Relaxed structures: amorphous Hf51Mg34Al15 oxide

A learned potential made each cell by melting and quenching, and DFT then relaxed it at 0 K.

A cell of the glass, with its volume free (Al6Hf20Mg13O62), relaxed in r2SCAN+rVV10:
101
Lattice="10.5901 0 0 0 10.5901 0 0 0 10.5901" pbc="T T T"
Al 0.193 5.862 0.074
O 5.788 8.153 0.065
Al 1.848 3.461 0.257
Hf 7.7 8.723 0.289
O 0.592 2.185 0.4
O 7.989 2.817 0.549
O 8.619 6.847 0.724
O 3.64 9.998 0.687
O 9.813 4.533 0.751
Hf 7.735 4.975 0.768
Al 5.069 6.774 0.831
O 5.567 1.54 1.078
Mg 4.358 3.184 1.195
Hf 2.207 8.431 1.361
O 9.204 9.26 1.545
O 1.219 10.222 1.526
O 0.854 6.782 1.563
O 2.625 3.995 1.709
O 6.229 5.943 1.864
O 6.805 9.879 1.866
O 3.808 7.273 1.959
Mg 9.69 7.514 2.205
Hf 4.916 0.067 2.272
Mg 6.971 2.331 2.386
Mg 9.827 3.045 2.423
Al 8.341 10.242 2.717
O 5.334 3.612 2.818
O 8.031 4.206 2.783
O 8.616 1.391 2.922
Mg 1.822 5.301 2.905
O 3.292 1.034 3.138
O 2.311 8.799 3.386
Hf 1.488 0.116 3.631
O 0.168 4.482 3.703
O 5.875 1.27 3.798
O 0.521 1.898 3.779
Hf 6.426 4.882 3.835
O 8.704 7.071 3.803
Hf 3.994 7.746 3.992
O 5.099 9.385 3.965
O 10.209 9.853 4.018
Mg 4.318 2.528 4.173
O 7.794 9.838 4.419
O 2.692 6.176 4.569
Mg 9.11 0.925 4.8
O 5.452 6.499 4.785
Hf 9.509 5.557 4.913
O 2.856 3.51 5.095
Hf 0.942 3.14 5.334
O 5.386 3.927 5.319
O 0.211 7.277 5.28
Hf 9.175 8.539 5.261
Hf 6.025 0.055 5.389
O 7.997 4.327 5.466
O 1.768 0.035 5.729
O 3.373 8.305 5.816
Hf 3.93 5.082 5.985
Al 1.799 7.34 6.008
O 9.971 1.956 6.221
O 7.473 1.166 6.32
O 0.134 4.715 6.251
O 4.277 0.611 6.382
Mg 6.333 7.342 6.445
O 8.334 6.98 6.464
O 6.664 9.243 6.82
O 9.622 9.888 6.79
Al 3.09 9.726 6.93
Hf 8.312 3.038 7.1
O 2.298 6.046 7.197
Hf 0.626 0.599 7.296
O 1.587 2.454 7.303
O 4.988 6.311 7.423
O 1.584 8.536 7.418
O 3.988 3.933 7.74
Hf 3.607 1.972 7.908
Hf 7.976 10.266 7.989
Mg 0.668 4.949 8.093
O 6.615 3.278 8.169
O 4.15 8.904 8.23
O 2.477 0.284 8.336
O 9.452 3.998 8.401
Mg 8.643 6.623 8.422
Hf 3.192 7.261 8.61
O 8.476 1.561 8.714
Hf 5.515 4.879 8.842
Mg 0.221 8.525 8.901
O 5.038 1.122 8.953
O 8.657 8.602 9.018
O 10.449 6.592 9.076
O 0.207 10.556 9.231
O 7.234 5.729 9.41
Mg 4.992 9.827 9.723
O 6.984 10.398 9.793
Hf 6.635 1.964 9.855
O 1.448 4.826 9.888
Mg 9.598 2.846 9.994
O 4.209 6.112 10.004
O 1.962 8.15 9.995
O 2.964 2.293 10.069
Hf 1.748 0.572 10.399
O 5.716 3.861 10.556

A cell of the glass, with its volume free (Al6Hf20Mg13O62), relaxed in r2SCAN+rVV10:
101
Lattice="10.5766 0 0 0 10.5766 0 0 0 10.5766" pbc="T T T"
Hf 5.073 2.372 0.101
Hf 1.767 0.209 0.153
O 7.672 7.626 0.196
O 10.363 10.447 0.193
O 5.113 6.733 0.338
O 10.24 7.513 0.296
O 7.863 10.244 0.528
O 0.394 4.154 0.581
Al 1.694 3.052 0.787
O 3.317 3.691 0.911
O 8.354 5.106 0.87
O 6.916 2.24 1.001
Hf 3.486 7.858 0.959
Mg 6.357 5.474 1.342
Al 9.49 3.831 1.466
Hf 6.773 8.849 1.62
O 1.662 1.618 1.742
O 2.783 9.837 1.653
O 9.135 2.104 1.757
Hf 9.12 6.747 1.976
Mg 9.569 0.137 2.056
O 4.792 1.952 2.15
O 4.886 8.515 2.426
O 8.766 8.78 2.468
Mg 4.381 0.046 2.561
O 4.716 5.668 2.622
O 7.111 6.865 2.619
O 2.226 7.654 2.57
O 6.388 10.562 2.784
Hf 4.015 3.796 2.878
O 9.629 4.804 2.94
Hf 7.043 1.978 2.982
O 0.521 10.281 3.29
Al 2.068 9.317 3.367
O 2.299 4.751 3.548
O 10.345 7.149 3.542
O 6.09 3.732 3.581
Mg 1.733 1.397 3.687
Hf 5.333 7.095 3.89
O 8.549 0.243 3.963
O 3.18 10.468 4.114
Hf 1.668 6.533 4.163
O 3.304 2.595 4.278
Hf 9.861 8.965 4.398
O 8.328 2.877 4.531
O 0.373 2.72 4.644
Al 9.813 4.175 4.57
Al 6.923 10.282 4.6
O 6.412 8.626 4.667
O 3.562 7.208 4.884
O 6.043 1.215 5.026
O 1.28 8.538 4.976
Mg 9.613 1.379 5.133
Mg 4.069 1.066 5.388
Hf 6.922 4.268 5.389
O 0.589 5.275 5.461
Hf 2.048 3.64 5.643
O 6.015 6.138 5.647
O 8.681 5.051 5.694
O 9.039 8.004 6.062
O 10.201 10.337 6.111
O 3.565 4.795 6.18
O 2.47 1.7 6.287
O 7.502 10.185 6.341
Mg 7.009 7.925 6.416
Mg 9.84 6.235 6.701
Hf 3.869 6.607 6.851
Mg 1.234 9.363 6.912
O 6.561 3.17 6.983
Hf 6.627 1.161 7.315
Al 8.989 9.565 7.252
O 4.725 0.561 7.397
O 1.499 3.543 7.629
O 2.166 7.439 7.553
O 5.094 8.273 7.637
Hf 2.726 1.996 8.221
O 7.758 8.499 8.348
O 2.192 10.512 8.261
O 10.404 8.742 8.369
O 8.61 0.383 8.48
Mg 5.855 4.288 8.487
O 7.224 5.79 8.458
O 4.677 5.903 8.524
O 10.377 5.74 8.596
Hf 4.051 9.743 8.793
O 4.18 3.195 8.879
Mg 0.291 3.753 9.087
Hf 6.161 7.307 9.229
O 6.446 1.604 9.268
Hf 1.065 7.175 9.327
O 9.022 3.226 9.48
Mg 8.657 5.177 9.517
O 1.424 2.138 9.832
Hf 9.045 8.98 9.948
O 3.736 0.831 10.042
O 2.488 8.815 9.987
Hf 8.292 1.536 10.204
Mg 3.937 5.112 10.179
O 5.258 9.126 10.328
O 5.743 4.248 10.531
O 2.428 6.33 10.501

A cell of the glass, with its volume free (Al6Hf20Mg14O63), relaxed in r2SCAN+rVV10:
103
Lattice="10.6408 0 0 0 10.6408 0 0 0 10.6408" pbc="T T T"
Al 3.94 4.189 0.037
O 0.003 9.875 0.325
O 7.397 4.831 0.361
O 1.052 2.207 0.511
O 6.228 7.426 0.479
Hf 6.605 1.111 0.598
O 1.176 7.359 0.626
O 8.963 7.697 0.742
Hf 4.938 8.906 0.773
Mg 1.35 4.149 0.907
O 10.235 5.014 0.881
Hf 2.943 1.427 0.974
O 3.008 10.005 1.239
O 4.353 5.489 1.321
Al 10.352 6.721 1.298
Mg 2.891 6.814 1.415
Hf 8.813 3.766 1.544
Hf 8.84 9.603 1.513
O 3.239 3.374 1.555
O 6.814 9.92 1.582
Hf 6.293 5.861 1.716
O 9.638 0.833 1.884
O 4.947 1.366 1.869
O 7.255 2.451 2.012
O 1.856 5.41 2.389
O 4.171 8.076 2.5
O 8.086 5.326 2.814
O 2.165 1.271 2.857
O 10.195 6.842 3.083
Mg 2.823 9.955 3.227
O 10.016 3.356 3.254
Hf 3.478 4.499 3.268
O 5.587 4.502 3.271
O 6.614 7.157 3.363
Hf 0.318 0.937 3.543
Hf 5.808 2.322 3.496
O 8.734 8.886 3.515
O 0.877 9.704 3.486
Al 8.453 7.035 3.575
Mg 0.419 5.119 3.711
O 4.074 2.794 4.318
Hf 4.958 7.758 4.392
O 3.566 6.288 4.512
Mg 0.147 8.313 4.528
O 9.15 1.095 4.631
Al 9.062 2.838 4.672
O 1.918 4.246 4.72
Mg 6.88 5.138 4.715
O 7.351 3.214 4.773
O 3.976 9.513 4.756
Mg 7.898 10.199 4.823
O 6.109 0.823 4.851
O 8.447 6.494 5.378
O 1.069 1.472 5.493
O 0.56 6.607 5.501
Mg 2.675 2.659 5.604
O 6.272 8.926 5.619
O 5.83 6.415 5.932
O 9.816 3.775 5.981
Al 5.135 10.297 5.96
Hf 2.318 5.703 6.087
Mg 6.733 2.207 6.385
O 1.062 9.455 6.386
O 8.595 9.471 6.593
Hf 9.874 5.721 6.89
Hf 7.345 7.684 6.92
O 3.447 4.281 6.982
Hf 1.283 0.638 7.304
O 6.244 3.844 7.269
Mg 2.682 8.653 7.253
O 3.907 10.094 7.296
O 6.058 0.597 7.359
O 2.951 1.851 7.37
O 3.432 6.857 7.409
O 8.31 1.929 7.545
Al 9.67 2.995 7.595
Hf 5.05 5.427 7.631
O 1.034 5.302 7.709
Mg 10.355 8.825 7.681
O 9.221 7.263 7.935
Hf 7.951 10.605 8.195
O 8.987 4.462 8.301
O 6.852 6.226 8.344
O 10.12 0.031 8.425
O 0.452 2.356 8.378
Mg 2.221 3.45 8.523
Hf 4.383 0.98 8.635
O 7.063 8.832 8.599
O 1.342 8.234 8.66
Hf 7.183 3.888 9.148
Mg 2.049 6.492 9.146
O 2.278 0.23 9.349
O 6.247 2.104 9.525
O 5.192 4.673 9.524
Mg 7.697 7.324 9.807
O 3.635 2.494 9.897
O 2.415 4.82 10.017
O 5.065 10.582 10.243
O 8.243 0.106 10.274
Hf 10.228 1.165 10.285
O 8.815 2.679 10.415
O 3.525 7.903 10.365
Hf 1.775 9.148 10.403

A cell of the glass, with its volume free (Al6Hf20Mg13O62), relaxed in r2SCAN+rVV10:
101
Lattice="10.7027 0 0 0 10.7027 0 0 0 10.7027" pbc="T T T"
Hf 4.618 5.094 0.056
Hf 7.975 3.963 0.185
O 8.119 5.922 0.182
O 5.667 8.935 0.408
O 9.938 3.412 0.512
Mg 1.381 9.429 0.558
O 7.531 0.399 0.68
O 8.674 8.459 0.689
O 0.205 0.36 0.789
O 3.534 3.685 1.106
Mg 6.85 7.421 1.107
O 0.996 5.412 1.336
O 4.717 1.306 1.533
O 5.537 5.959 1.514
O 1.259 2.529 1.736
Al 0.204 3.984 1.917
O 7.679 3.808 2.149
O 1.925 8.448 2.103
Hf 6.3 0.291 2.317
Hf 3.254 2.347 2.623
Mg 0.433 0.913 2.733
Mg 1.72 6.568 2.736
Mg 9.064 8.266 2.934
O 2.385 0.501 3.016
Mg 6.463 5.19 3.033
O 7.294 7.053 3.098
O 7.626 9.686 3.231
O 5.115 9.7 3.449
O 10.331 9.967 3.389
Al 8.535 3.125 3.526
O 10.149 4.119 3.458
Al 0.993 8.915 3.488
O 0.108 7.385 3.61
O 7.131 1.611 3.694
O 9.728 1.84 3.893
O 2.187 3.461 4.03
O 5.056 4.184 4.11
O 4.435 1.579 4.213
Mg 8.776 0.181 4.322
O 2.758 6.267 4.412
Hf 6.611 8.322 4.493
Hf 3.58 10.462 4.485
O 7.628 3.958 4.87
O 1.91 9.211 5.034
Hf 0.422 3.018 5.111
Hf 5.944 2.611 5.16
O 8.634 8.281 5.166
Hf 3.437 4.527 5.293
O 1.154 1.207 5.378
Mg 10.406 7.287 5.475
O 4.65 8.48 5.591
O 9.979 5.415 5.813
O 6.727 6.763 5.97
Hf 2.908 7.466 6.109
O 6.821 9.838 6.055
O 9.438 0.33 6.282
Al 0.567 10.484 6.26
Hf 8.051 5.324 6.382
O 4.021 0.125 6.518
O 1.744 3.975 6.539
O 4.47 3.086 6.56
O 3.914 5.882 6.728
O 6.957 1.942 6.823
O 10.524 8.868 6.775
Al 5.275 9.637 6.795
O 10.007 3.106 6.907
O 1.168 6.76 6.85
Hf 8.538 9.223 7.004
O 6.599 4.613 7.51
Hf 0.26 5.105 7.633
Mg 5.589 6.248 7.562
Hf 8.817 1.713 7.748
O 1.462 10.535 7.759
O 3.043 8.354 8.008
Mg 2.741 3.237 8.062
O 9.09 5.462 8.261
Mg 1.05 8.409 8.287
Hf 5.903 2.97 8.399
O 8.135 7.876 8.383
O 5.25 9.367 8.5
Hf 3.252 10.7 8.511
O 8.116 10.53 8.708
O 5.083 1.174 9.125
O 7.896 2.81 9.145
O 4.18 3.877 9.08
O 10.119 1.269 9.277
O 0.481 6.503 9.33
O 1.263 4.064 9.358
O 5.414 6.537 9.443
O 2.502 1.709 9.466
Hf 9.257 7.142 9.779
O 10.593 8.919 9.827
Mg 6.329 10.429 9.813
Hf 4.275 8.128 9.906
O 2.956 9.697 10.223
Hf 0.742 2.157 10.401
Al 1.528 5.563 10.382
O 6.033 3.553 10.539
O 3.027 6.464 10.514
Hf 9.242 10.34 10.495
Mg 4.269 2.251 10.571

A cell of the glass, with its volume free (Al6Hf20Mg13O62), relaxed in r2SCAN+rVV10:
101
Lattice="10.6114 0 0 0 10.6114 0 0 0 10.6114" pbc="T T T"
O 3.024 9.156 0.189
O 8.853 1.882 0.444
Hf 5.828 4.891 0.364
O 8.018 7.9 0.385
Mg 6.709 9.317 0.472
O 5.802 2.866 0.606
O 2.246 3.733 0.637
O 0.385 8.779 0.564
O 9.925 4.482 1.043
O 4.254 6.079 1.027
Mg 8.583 6.148 0.979
O 6.006 0.351 1.285
O 0.72 0.946 1.296
Hf 1.952 7.858 1.258
O 5.143 8.434 1.314
O 3.503 1.397 1.397
O 1.214 6.004 1.428
Al 9.657 1.201 1.844
Mg 4.079 10.073 1.761
Mg 3.001 4.919 2.124
O 6.72 5.656 2.108
Mg 1.863 2.284 2.298
Hf 5.354 1.915 2.395
O 9.274 10.208 2.428
O 2.344 9.206 2.735
O 9.325 6.859 2.766
Hf 5.094 7.134 2.806
O 4.508 3.727 2.89
Hf 0.025 5.275 2.939
Mg 0.746 10.286 2.96
O 2.934 6.718 3.089
O 9.769 2.105 3.337
O 1.691 4.104 3.45
O 6.975 7.926 3.377
O 8.948 4.489 3.554
O 6.901 1.915 3.747
Hf 8.815 8.779 3.74
O 4.657 0.562 3.826
O 1.523 1.212 3.986
Al 8.323 2.935 4.14
Hf 7.639 6.004 4.088
O 0.235 8.832 4.248
O 4.323 8.394 4.302
Hf 2.078 7.988 4.509
Mg 5.282 4.196 4.63
O 5.523 6.12 4.602
O 0.7 6.172 4.801
Mg 3.043 0.555 4.983
Al 0.133 1.853 5.016
O 7.186 4.162 5.079
O 7.812 9.985 5.122
Hf 6.126 0.531 5.271
O 8.652 7.283 5.325
Hf 2.069 4.725 5.45
O 9.107 2.435 5.648
O 0.974 3.186 5.917
O 2.519 9.48 5.912
O 3.899 3.928 5.961
O 2.927 6.658 6.02
Hf 4.784 7.579 6.057
O 0.209 0.596 6.266
O 4.211 1.077 6.486
O 5.643 9.485 6.538
O 6.439 2.002 6.595
Mg 10.055 6.619 6.597
Mg 7.585 8.588 6.556
O 6.446 6.974 6.918
Hf 7.971 3.347 6.993
O 8.937 5.104 7.328
Hf 1.06 9.881 7.308
O 0.786 7.879 7.446
Hf 4.748 2.973 7.554
O 1.524 5.226 7.64
O 6.353 4.346 7.728
Mg 1.096 3.25 7.832
Al 2.238 6.874 7.855
O 3.776 7.944 7.972
Hf 4.359 10.274 8.04
O 8.613 7.857 8.058
Hf 7.465 6.089 8.363
O 2.792 2.602 8.457
O 2.438 10.47 8.619
O 8.362 2.319 8.737
O 5.02 1.379 9.034
O 10.442 10.423 9.069
O 10.603 3.535 9.369
O 5.427 9.313 9.447
Al 9.118 0.908 9.467
O 4.544 4.147 9.462
O 5.941 6.487 9.672
O 2.352 6.731 9.74
Hf 9.414 8.495 9.824
O 7.968 10.294 9.837
O 10.02 6.51 9.893
Hf 4.367 7.69 10.011
Mg 6.601 1.273 10.243
O 7.78 4.763 10.174
Hf 0.878 5.19 10.18
Hf 3.598 2.61 10.268
Al 9.093 3.523 10.311
Mg 1.414 10.393 10.412

A cell of the glass, with its volume free (Al6Hf20Mg14O63), relaxed in r2SCAN+rVV10:
103
Lattice="10.6693 0 0 0 10.6693 0 0 0 10.6693" pbc="T T T"
O 0.464 2.212 0.141
O 10.474 4.781 0.313
O 8.556 1.534 0.425
Hf 9.469 6.658 0.376
O 7.045 10.114 0.474
O 5.571 1.733 0.569
O 9.347 8.564 0.684
O 5.114 5.359 0.771
O 3.317 3.07 0.91
O 3.204 0.021 0.974
O 2.874 7.998 1.128
Hf 3.176 6.103 1.165
O 7.563 6.307 1.184
O 10.625 10.578 1.234
Mg 7.127 2.498 1.564
Al 4.379 1.103 1.734
O 1.763 4.853 1.806
O 5.569 8.125 1.883
Hf 10.051 1.672 2.029
O 8.883 3.466 1.954
Al 6.634 9.544 2.086
Mg 10.473 4.668 2.363
Mg 9.982 9.044 2.412
Mg 3.824 9.23 2.358
Hf 5.928 6.293 2.53
O 10.097 6.629 2.461
O 5.341 10.579 2.667
O 0.571 2.965 2.944
O 3.993 5.502 3.047
Hf 2.554 3.312 3.109
O 8.034 9.364 3.127
O 4.144 2.083 3.204
O 6.961 2.29 3.445
O 9.615 0.742 3.742
Mg 8.108 3.794 3.823
O 6.983 5.345 3.908
O 1.963 1.453 4.138
O 3.37 9.647 4.237
O 10.601 8.809 4.259
O 5.293 7.284 4.36
O 1.638 6.733 4.504
O 9.614 4.762 4.569
Hf 10.258 6.694 4.551
Hf 3.64 0.912 4.918
Mg 1.799 8.687 4.922
Mg 0.247 1.553 4.994
O 2.72 4.061 4.98
Hf 3.461 5.988 5.043
Hf 8.827 9.771 4.988
Al 6.716 1.758 5.05
O 8.443 7.579 5.131
Mg 4.866 8.845 5.49
Hf 6.782 6.494 5.578
O 7.251 0.189 5.665
O 5.195 2.035 5.938
O 7.774 2.956 5.977
O 0.36 3.098 6.147
O 5.152 5.328 6.203
O 3.436 7.735 6.241
O 9.886 0.529 6.338
O 2.706 1.676 6.64
Hf 9.458 4.157 6.697
O 10.45 6.046 6.693
O 1.31 9.386 6.67
O 4.11 10.22 6.68
Hf 2.077 3.554 7.032
O 7.865 5.546 7.028
O 5.982 7.85 6.99
Mg 6.012 3.671 7.1
O 9.269 8.889 7.1
O 2.781 5.466 7.167
Mg 8.287 1.253 7.32
Al 2.796 9.178 7.51
Al 10.579 10.034 7.455
Hf 4.398 6.621 7.91
Hf 9.123 7.084 7.919
Hf 4.041 1.046 8.096
O 8.961 2.896 8.31
O 0.828 4.192 8.545
Mg 1.469 6.267 8.51
O 5.734 2.121 8.749
O 5.411 4.891 8.734
O 2.89 7.859 8.681
Mg 6.469 8.923 8.672
O 7.704 0.097 8.818
O 3.186 2.876 8.935
O 2.624 10.477 8.884
O 10.569 10.454 9.135
O 10.565 7.129 9.299
O 5.115 10.271 9.256
O 7.832 7.687 9.372
O 8.591 5.393 9.493
O 5.27 7.435 9.567
Al 6.365 0.668 9.934
O 2.773 5.484 9.985
Hf 6.673 6.003 10.054
Hf 4.87 3.473 10.207
Hf 9.013 3.487 10.204
Mg 3.688 9.078 10.19
Hf 1.613 3.795 10.425
Hf 9.032 10.272 10.406
Mg 1.421 0.325 10.491
O 6.972 3.79 10.619
